Relaxed structures from a DFT study of these cases:
- the reaction Al(dmae)2* + Hdmae(g) → Al(dmae)3* + H* (on O) (dmae = 2-dimethylaminoethoxide) at a top Al atom (originally bonded to 3 O) on bare α-Al2O3(0001)
- the reaction Al(dmae)3* + 3 H* (on O) → Al vacancy holding 3 H + Al(dmae)3(g) (dmae = 2-dimethylaminoethoxide) at a top Al atom (originally bonded to 3 O) on bare α-Al2O3(0001)
- the reaction Al* + 3 Hdmae(g) → Al vacancy holding 3 H + Al(dmae)3(g) (dmae = 2-dimethylaminoethoxide) at a top Al atom (originally bonded to 3 O) on bare α-Al2O3(0001)
- the etch reaction 1/2 Al2O3(s) + 3 Hdmae(g) → Al(dmae)3(g) + 1.5 H2O(g) (dmae = 2-dimethylaminoethoxide) of bulk Al2O3 (R-3c)
- a top Al atom (originally bonded to 3 O) carrying 2 dmae (the surface has 2 H on its O atoms; dmae = 2-dimethylaminoethoxide) on bare α-Al2O3(0001)
- a top Al atom (originally bonded to 3 O) carrying 3 dmae (the surface has 3 H on its O atoms; dmae = 2-dimethylaminoethoxide) on bare α-Al2O3(0001)

They can include metastable forms and reference structures, such as a clean host or a free molecule. Learned potentials proposed many of the starting structures, and made any amorphous part.

A slab (Al56C12H33N3O87), relaxed in r2SCAN+rVV10 with the first 35 atoms held:
191
Lattice="12.5758 0 0 -6.2879 10.891 0 0 0 27.5" pbc="T T F"
Al 0.001 0 6
Al 8.085 1.556 6
Al 3.594 3.112 6
Al -0.897 4.668 6
Al 7.187 6.224 6
Al 2.696 7.78 6
Al -1.796 9.335 6
O 11.002 0.59 6.137
O 1.299 1.069 6.137
O 3.871 1.453 6.137
O 6.511 2.146 6.137
O 9.383 2.625 6.137
O -0.621 3.009 6.137
O 2.019 3.702 6.137
O 4.892 4.181 6.137
O 7.464 4.565 6.137
O -2.472 5.258 6.137
O 0.401 5.737 6.137
O 2.972 6.121 6.137
O 5.612 6.814 6.137
O -4.091 7.293 6.137
O -1.519 7.677 6.137
O 1.121 8.369 6.137
O 3.994 8.848 6.137
O 6.565 9.233 6.137
O -3.37 9.925 6.137
O -0.498 10.404 6.137
O 2.074 10.789 6.137
Al 5.391 1.038 7.002
Al 0.899 2.594 7.002
Al 8.984 4.149 7.002
Al 4.492 5.705 7.002
Al 0.001 7.261 7.002
Al -4.491 8.817 7.002
Al 3.594 10.373 7.002
Al 2.69 0.518 7.292
Al 10.786 2.075 7.286
Al 6.292 3.632 7.281
Al 1.793 5.188 7.285
Al -2.692 6.743 7.283
Al 5.396 8.298 7.281
Al 0.895 9.851 7.281
O 4.284 0.07 8.288
O 6.801 0.569 8.292
O 9.591 0.933 8.273
O -0.213 1.597 8.305
O 2.311 2.102 8.305
O 5.088 2.499 8.304
O 7.857 3.171 8.282
O 10.381 3.663 8.27
O 0.622 4.033 8.271
O 3.378 4.738 8.283
O 5.885 5.233 8.275
O 8.696 5.594 8.268
O -1.103 6.289 8.268
O 1.413 6.788 8.283
O 4.194 7.17 8.295
O 6.959 7.831 8.28
O -3.092 8.339 8.279
O -0.286 8.733 8.288
O 2.484 9.403 8.268
O 4.997 9.902 8.273
O -4.771 10.262 8.282
Al -0.883 4.654 9.145
Al 8.099 1.569 9.196
Al 3.57 3.133 9.21
Al 7.194 6.211 9.16
Al 2.68 7.802 9.202
Al -1.811 9.341 9.191
Al -6.267 10.864 9.21
Al 5.388 1.046 9.529
Al 4.479 5.724 9.532
Al 3.601 10.375 9.491
Al 0.897 2.56 9.644
Al 8.989 4.141 9.61
Al 0.019 7.261 9.609
Al -4.495 8.821 9.625
O -2.27 5.169 10.414
O 8.293 7.16 10.434
O -1.51 7.91 10.432
O 8.44 0.077 10.513
O 11.112 0.444 10.53
O 1.112 0.921 10.516
O 6.66 2.031 10.499
O 9.167 2.522 10.466
O -0.638 3.211 10.451
O 2.215 3.561 10.478
O 4.698 4.151 10.504
O 7.476 4.785 10.466
O 0.22 5.626 10.451
O 3.002 6.321 10.523
O 5.744 6.681 10.507
O 1.313 8.257 10.453
O 3.807 8.823 10.501
O 6.566 9.434 10.456
O -3.181 9.786 10.495
O -0.68 10.387 10.532
O 3.935 1.619 10.583
Al -2.669 6.758 11.25
Al 10.802 2.081 11.492
Al 6.281 3.662 11.455
Al 1.752 5.185 11.514
Al 5.431 8.306 11.519
Al 0.878 9.831 11.517
Al 2.649 0.438 11.604
Al -0.877 4.705 11.705
Al 8.129 1.601 11.808
Al 3.526 3.08 11.842
Al 7.21 6.225 11.754
Al 2.636 7.764 11.814
Al -1.851 9.269 11.825
Al -6.219 10.85 11.843
Al 3.601 10.39 12.118
Al 5.356 1.013 12.238
Al 4.501 5.701 12.329
O -2.023 3.591 12.504
O 6.956 0.49 12.582
O 9.639 1.139 12.609
O 5.125 2.688 12.595
O 7.733 3.174 12.612
O 0.605 4.219 12.575
O 3.181 4.654 12.616
H 8.789 4.749 12.551
O 6.084 5.117 12.605
O 8.8 5.73 12.59
O -1.282 6.24 12.606
O 4.205 7.356 12.598
O 6.821 7.724 12.605
O -2.968 8.089 12.639
O -0.29 8.89 12.589
O 2.308 9.336 12.579
O 5.143 9.774 12.577
O -0.365 1.519 12.652
O 2.393 1.988 12.703
O 1.488 6.676 12.658
O -4.74 10.316 12.706
O -2.2 10.82 12.658
Al 0.845 2.622 13.172
H 10.141 3.653 13.368
Al 0.064 7.394 13.372
Al -4.541 8.677 13.395
H 7.329 3.145 13.485
Al -2.575 6.388 13.939
H 3.15 8.492 14.503
H 1.489 10.196 14.458
H 2.275 4.551 14.621
H -0.072 4.999 14.552
H 12.436 0.1 14.683
O -3.891 7.36 14.729
O -1.126 7.2 14.775
H 5.126 9.578 14.778
H 10.754 2.937 14.912
O -2.583 4.856 14.875
H -0.1 9.931 15.136
H 2.855 2.993 15.213
N 0.746 3.197 15.176
H 2.813 6.921 15.219
H 5.917 7.546 15.22
N 1.194 8.26 15.223
C 2.635 7.993 15.317
N 7.125 9.219 15.266
C 0.96 9.717 15.274
C 5.947 10.094 15.262
C 2.107 3.773 15.366
C -1.719 3.909 15.426
C -0.234 4.314 15.376
H -4.005 10.719 15.457
H 7.58 5.946 15.756
C 7.909 6.986 15.838
C 6.717 7.927 15.859
C -4.367 9.863 16.031
H -0.467 1.771 16.146
C -0.959 7.587 16.111
H 1.268 1.422 16.169
C 0.523 2.206 16.241
H -3.539 9.172 16.161
H 1.296 10.114 16.243
H 0.048 4.807 16.313
H 3.028 8.344 16.283
H -1.417 8.569 16.282
H 5.682 10.353 16.296
H 2.193 4.178 16.38
C 0.531 7.628 16.37
H -2.004 3.72 16.472
H 0.919 6.611 16.45
H -1.448 6.865 16.777
H -4.072 7.073 16.758
H 6.327 8.072 16.875
H -4.724 10.192 17.015
H 0.614 2.696 17.218
H 0.766 8.158 17.304

A slab (Al56C12H33N3O87), relaxed in r2SCAN+rVV10 with the first 35 atoms held:
191
Lattice="12.5758 0 0 -6.2879 10.891 0 0 0 27.5" pbc="T T F"
Al 0.001 0 6
Al 8.085 1.556 6
Al 3.594 3.112 6
Al -0.897 4.668 6
Al 7.187 6.224 6
Al 2.696 7.78 6
Al -1.796 9.335 6
O 11.002 0.59 6.137
O 1.299 1.069 6.137
O 3.871 1.453 6.137
O 6.511 2.146 6.137
O 9.383 2.625 6.137
O -0.621 3.009 6.137
O 2.019 3.702 6.137
O 4.892 4.181 6.137
O 7.464 4.565 6.137
O -2.472 5.258 6.137
O 0.401 5.737 6.137
O 2.972 6.121 6.137
O 5.612 6.814 6.137
O -4.091 7.293 6.137
O -1.519 7.677 6.137
O 1.121 8.369 6.137
O 3.994 8.848 6.137
O 6.565 9.233 6.137
O -3.37 9.925 6.137
O -0.498 10.404 6.137
O 2.074 10.789 6.137
Al 5.391 1.038 7.002
Al 0.899 2.594 7.002
Al 8.984 4.149 7.002
Al 4.492 5.705 7.002
Al 0.001 7.261 7.002
Al -4.491 8.817 7.002
Al 3.594 10.373 7.002
Al 2.689 0.519 7.291
Al 10.786 2.075 7.286
Al 6.292 3.632 7.282
Al 1.793 5.187 7.285
Al -2.692 6.743 7.282
Al 5.396 8.298 7.282
Al 0.895 9.852 7.28
O 4.282 0.071 8.287
O 6.8 0.57 8.292
O 9.591 0.934 8.273
O -0.214 1.595 8.306
O 2.31 2.102 8.307
O 5.086 2.5 8.304
O 7.858 3.17 8.286
O 10.381 3.663 8.27
O 0.621 4.033 8.27
O 3.377 4.739 8.284
O 5.885 5.231 8.276
O 8.695 5.593 8.27
O -1.104 6.289 8.267
O 1.413 6.788 8.281
O 4.195 7.169 8.295
O 6.961 7.831 8.279
O -3.092 8.34 8.279
O -0.286 8.735 8.286
O 2.484 9.403 8.266
O 4.997 9.902 8.272
O -4.771 10.262 8.282
Al -0.882 4.653 9.143
Al 8.099 1.567 9.202
Al 3.568 3.134 9.212
Al 7.191 6.211 9.163
Al 2.681 7.801 9.199
Al -1.81 9.345 9.188
Al -6.267 10.863 9.21
Al 5.386 1.05 9.527
Al 4.481 5.723 9.54
Al 3.601 10.375 9.489
Al 0.894 2.56 9.644
Al 8.986 4.137 9.61
Al 0.022 7.262 9.605
Al -4.493 8.819 9.622
O -2.272 5.165 10.414
O 0.221 5.628 10.444
O 8.299 7.158 10.436
O -1.509 7.918 10.426
O 1.313 8.259 10.449
O 8.439 0.078 10.507
O 11.107 0.441 10.535
O 1.108 0.919 10.517
O 6.655 2.03 10.5
O 9.168 2.524 10.475
O -0.638 3.21 10.452
O 2.211 3.565 10.481
O 4.694 4.15 10.511
O 7.477 4.782 10.472
O 3.001 6.321 10.524
O 5.755 6.68 10.5
O 3.811 8.819 10.496
O 6.571 9.431 10.455
O -3.183 9.786 10.498
O -0.683 10.392 10.531
O 3.929 1.62 10.581
Al -2.662 6.761 11.232
Al 10.795 2.089 11.513
Al 6.278 3.656 11.462
Al 1.751 5.19 11.515
Al 5.441 8.295 11.513
Al 0.886 9.838 11.515
Al 2.644 0.442 11.607
Al -0.881 4.704 11.701
Al 8.132 1.601 11.819
Al 3.519 3.08 11.843
Al 7.221 6.207 11.76
Al 2.645 7.766 11.805
Al -1.853 9.278 11.82
Al -6.221 10.85 11.842
Al 3.614 10.386 12.104
Al 5.357 1.013 12.234
Al 4.496 5.69 12.369
O -2.029 3.604 12.528
O 6.956 0.489 12.582
O 9.639 1.128 12.612
O 5.115 2.684 12.599
O 7.719 3.167 12.613
O 0.6 4.24 12.577
O 3.17 4.647 12.637
H 8.875 4.741 12.563
O 6.084 5.113 12.614
O 8.818 5.723 12.605
O -1.266 6.265 12.572
O 4.211 7.351 12.598
O 6.83 7.708 12.605
O -2.965 8.089 12.644
O -0.289 8.911 12.584
O 2.319 9.333 12.565
O 5.151 9.764 12.567
O -0.371 1.516 12.655
O 2.374 1.991 12.692
O 1.495 6.687 12.656
O -4.744 10.313 12.716
O -2.205 10.825 12.66
Al 0.826 2.64 13.156
Al 0.059 7.402 13.329
Al -4.552 8.676 13.4
H 7.334 3.137 13.493
H 10.375 3.709 13.483
Al -2.552 6.452 13.897
H 1.976 10.129 14.471
H 3.208 8.064 14.601
H 0.328 5.157 14.691
O -1.113 7.267 14.745
O -3.86 7.386 14.744
H 5.938 10.841 14.65
H 2.538 4.116 14.818
O -2.368 4.865 14.77
H 5.023 9.361 14.783
H 0.353 10.24 15.094
H 2.674 2.406 15.233
N 0.686 3.149 15.156
H 5.941 7.412 15.216
C 5.806 9.947 15.25
N 1.247 8.334 15.283
N 7.044 9.154 15.268
C 1.334 9.806 15.279
H 2.522 6.674 15.437
C 2.586 7.764 15.442
C 2.138 3.328 15.459
C 0.036 4.478 15.487
H -4.191 10.746 15.491
H -1.334 9.071 15.711
H -0.869 1.857 15.753
C -1.478 4.591 15.805
H 7.683 5.913 15.765
C 7.954 6.971 15.848
C 6.711 7.841 15.86
C -1.049 8.033 15.921
H 0.766 1.238 15.99
C 0.142 2.119 16.052
C -4.502 9.862 16.051
H -3.627 9.231 16.18
H 1.719 10.156 16.249
H -1.807 3.687 16.333
H 5.524 10.209 16.28
H 0.542 4.79 16.41
C 0.38 7.937 16.398
H 3.049 8.096 16.385
H 2.264 3.59 16.515
H -1.512 5.392 16.561
H 0.592 6.897 16.654
H -1.741 7.633 16.672
H -4.04 7.092 16.774
H 6.304 7.964 16.872
H -4.888 10.156 17.035
H 0.144 2.481 17.088
H 0.562 8.554 17.29

A slab (Al56C12H33N3O87), relaxed in r2SCAN+rVV10 with the first 35 atoms held:
191
Lattice="12.5758 0 0 -6.2879 10.891 0 0 0 27.5" pbc="T T F"
Al 0.001 0 6
Al 8.085 1.556 6
Al 3.594 3.112 6
Al -0.897 4.668 6
Al 7.187 6.224 6
Al 2.696 7.78 6
Al -1.796 9.335 6
O 11.002 0.59 6.137
O 1.299 1.069 6.137
O 3.871 1.453 6.137
O 6.511 2.146 6.137
O 9.383 2.625 6.137
O -0.621 3.009 6.137
O 2.019 3.702 6.137
O 4.892 4.181 6.137
O 7.464 4.565 6.137
O -2.472 5.258 6.137
O 0.401 5.737 6.137
O 2.972 6.121 6.137
O 5.612 6.814 6.137
O -4.091 7.293 6.137
O -1.519 7.677 6.137
O 1.121 8.369 6.137
O 3.994 8.848 6.137
O 6.565 9.233 6.137
O -3.37 9.925 6.137
O -0.498 10.404 6.137
O 2.074 10.789 6.137
Al 5.391 1.038 7.002
Al 0.899 2.594 7.002
Al 8.984 4.149 7.002
Al 4.492 5.705 7.002
Al 0.001 7.261 7.002
Al -4.491 8.817 7.002
Al 3.594 10.373 7.002
Al 2.685 0.514 7.291
Al 10.788 2.075 7.285
Al 6.298 3.636 7.278
Al 1.786 5.193 7.282
Al -2.693 6.741 7.288
Al 5.397 8.299 7.285
Al 0.895 9.849 7.283
O 4.282 0.074 8.295
O 6.8 0.58 8.296
O 9.596 0.934 8.273
O -0.206 1.59 8.302
O 2.323 2.095 8.31
O 5.081 2.503 8.306
O 7.852 3.161 8.289
O 10.383 3.66 8.267
O 0.628 4.032 8.265
O 3.378 4.743 8.28
O 5.883 5.232 8.279
O 8.695 5.591 8.265
O -1.098 6.289 8.265
O 1.416 6.791 8.285
O 4.188 7.171 8.294
O 6.951 7.826 8.287
O -3.097 8.337 8.276
O -0.292 8.742 8.297
O 2.48 9.406 8.267
O 4.995 9.9 8.273
O -4.773 10.26 8.28
Al -0.876 4.653 9.148
Al 8.119 1.562 9.208
Al 3.565 3.151 9.188
Al 7.199 6.215 9.19
Al 2.676 7.811 9.211
Al -1.83 9.328 9.203
Al -6.267 10.854 9.216
Al 5.388 1.049 9.488
Al 4.479 5.73 9.508
Al 3.603 10.373 9.498
Al 0.891 2.545 9.642
Al 9.009 4.149 9.609
Al 0.005 7.262 9.624
Al -4.498 8.81 9.64
O -0.625 3.205 10.434
O 7.486 4.785 10.442
O -2.252 5.167 10.402
O 0.235 5.626 10.45
O 8.279 7.157 10.439
O -1.526 7.908 10.444
O 8.43 0.087 10.503
O 11.11 0.444 10.532
O 1.119 0.914 10.524
O 6.605 2.029 10.538
O 9.155 2.528 10.475
O 2.219 3.548 10.461
O 4.7 4.134 10.508
O 3.016 6.303 10.539
O 5.702 6.647 10.54
O 1.314 8.254 10.458
O 3.801 8.822 10.501
O 6.561 9.426 10.462
O -3.184 9.795 10.492
O -0.679 10.425 10.547
O 3.99 1.624 10.661
Al -2.7 6.729 11.325
Al 6.338 3.7 11.373
Al 10.794 2.102 11.499
Al 1.744 5.209 11.54
Al 5.443 8.29 11.543
Al 0.889 9.819 11.531
Al 2.632 0.408 11.649
Al -0.869 4.708 11.702
Al 3.435 3.09 11.811
Al 2.639 7.77 11.839
Al -1.864 9.245 11.85
Al -6.23 10.852 11.849
Al 8.126 1.593 11.855
Al 7.302 6.178 11.86
Al 5.358 0.926 12.039
Al 3.613 10.392 12.129
Al 4.514 5.724 12.171
O -2.011 3.607 12.539
O 6.935 0.476 12.571
O 9.641 1.138 12.611
O -0.381 1.53 12.64
O 5.066 2.629 12.644
O 7.573 3.087 12.645
H 9.724 4.095 12.574
O 0.615 4.208 12.566
O 3.21 4.659 12.598
O 6.059 5.07 12.584
O 8.856 5.715 12.586
O -1.27 6.233 12.616
O 4.204 7.352 12.602
O 6.816 7.702 12.621
O -2.984 8.129 12.645
O -0.285 8.88 12.577
O 2.315 9.345 12.585
O 5.147 9.77 12.583
O 2.37 1.99 12.719
O 1.481 6.683 12.666
O -4.761 10.31 12.728
O -2.198 10.82 12.657
H 8.041 3.789 13.107
Al 0.815 2.621 13.204
Al 0.035 7.383 13.389
Al -4.548 8.659 13.424
H 5.383 2.958 13.491
Al -2.636 6.31 13.95
H 3.12 8.471 14.525
H 1.463 10.175 14.48
H -0.164 4.977 14.552
H 12.37 0.079 14.686
H 10.625 3.03 14.671
H 2.215 4.542 14.652
O -3.91 7.369 14.741
O -1.176 7.213 14.76
H 5.089 9.537 14.811
O -2.635 4.938 15.075
H -0.136 9.903 15.132
N 0.679 3.182 15.179
H 2.778 6.893 15.219
N 1.156 8.231 15.224
H 2.781 2.992 15.296
H 5.92 7.529 15.278
C 2.597 7.963 15.327
N 7.098 9.224 15.283
C 0.922 9.689 15.283
C 5.905 10.077 15.278
C 2.027 3.774 15.403
C -1.811 3.861 15.376
C -0.33 4.279 15.364
H -4.062 10.755 15.444
H 7.627 5.971 15.856
C 7.928 7.022 15.885
C 6.719 7.936 15.902
C -4.395 9.893 16.025
H -0.548 1.741 16.094
C -1.007 7.568 16.102
H -3.549 9.22 16.139
H 1.192 1.41 16.188
C 0.434 2.183 16.232
H -0.081 4.77 16.312
H 2.981 8.306 16.299
H -1.456 8.55 16.298
H 1.245 10.077 16.259
H 5.643 10.346 16.31
H 10.507 3.488 16.38
H 2.077 4.198 16.411
H 0.861 6.569 16.429
C 0.484 7.591 16.363
H -1.502 6.833 16.747
H -4.03 7.156 16.784
H 6.336 8.093 16.919
H -4.737 10.215 17.017
H 0.477 2.673 17.212
H 0.728 8.106 17.303

A molecule (AlC12H30N3O3), relaxed in r2SCAN+rVV10:
49
AlC12H30N3O3
Al 0.217 0.017 1.034
O 0.161 -1.157 -0.255
C -0.86 -1.533 -1.119
C -0.398 -1.566 -2.57
N -0.197 -0.247 -3.163
C -1.459 0.382 -3.504
C 0.656 -0.323 -4.333
H -1.209 -2.554 -0.888
H -1.745 -0.881 -1.02
H 0.56 -2.094 -2.587
H -1.115 -2.159 -3.172
H -2.096 0.462 -2.623
H -1.278 1.389 -3.884
H -2.012 -0.184 -4.276
H 1.624 -0.745 -4.059
H 0.223 -0.947 -5.136
H 0.819 0.679 -4.737
O -1.155 1.137 1.074
C -1.092 2.289 0.29
C 0.086 2.19 -0.681
N 1.216 1.569 0.042
C 2.248 1.097 -0.891
C 1.807 2.514 1.003
H -0.993 3.185 0.924
H -2.015 2.423 -0.292
H 0.373 3.166 -1.096
H -0.154 1.513 -1.502
H 3.012 0.566 -0.324
H 1.785 0.418 -1.603
H 2.706 1.941 -1.422
H 2.616 2.016 1.53
H 2.182 3.402 0.481
H 1.057 2.817 1.733
O 1.639 -0.179 2.068
C 1.63 -1.153 3.062
C 0.376 -2.019 2.919
N -0.739 -1.128 2.54
C -1.904 -1.891 2.084
C -1.13 -0.262 3.664
H 2.513 -1.803 2.993
H 1.659 -0.691 4.062
H 0.143 -2.583 3.833
H 0.509 -2.719 2.092
H -2.335 -2.479 2.904
H -1.601 -2.561 1.283
H -2.653 -1.196 1.705
H -1.936 0.389 3.335
H -1.454 -0.866 4.52
H -0.287 0.36 3.96

A molecule (AlC12H30N3O3), relaxed in r2SCAN+rVV10:
49
AlC12H30N3O3
Al 0.681 0.319 -0.619
O -0.601 1.405 -0.07
C -0.357 2.174 1.068
C 1.147 2.366 1.232
N 1.803 1.055 1.039
C 3.245 1.224 0.817
C 1.596 0.196 2.218
H -0.832 3.161 0.984
H -0.777 1.691 1.964
H 1.416 2.803 2.204
H 1.512 3.021 0.437
H 3.721 1.661 1.704
H 3.403 1.858 -0.051
H 3.688 0.25 0.614
H 2.101 -0.753 2.049
H 2.006 0.678 3.115
H 0.533 -0.007 2.344
O 1.953 0.885 -1.701
C 1.719 0.98 -3.067
C 0.218 1.05 -3.314
N -0.443 0.032 -2.468
C -1.888 0.288 -2.438
C -0.194 -1.317 -2.995
H 2.186 1.882 -3.487
H 2.156 0.125 -3.608
H -0.048 0.912 -4.372
H -0.154 2.021 -2.98
H -2.31 0.247 -3.451
H -2.066 1.263 -1.992
H -2.381 -0.466 -1.827
H -0.712 -2.044 -2.372
H -0.556 -1.402 -4.028
H 0.869 -1.543 -2.959
O 0.768 -1.343 -0.157
C 0.016 -2.374 0.373
C -1.406 -1.987 0.764
N -1.493 -1.11 1.926
C -2.739 -0.366 1.926
C -1.334 -1.85 3.163
H -0.067 -3.201 -0.353
H 0.53 -2.803 1.249
H -2.005 -2.907 0.919
H -1.85 -1.455 -0.081
H -3.627 -1.026 1.94
H -2.777 0.267 1.038
H -2.785 0.274 2.809
H -1.337 -1.16 4.009
H -2.143 -2.589 3.318
H -0.384 -2.385 3.166
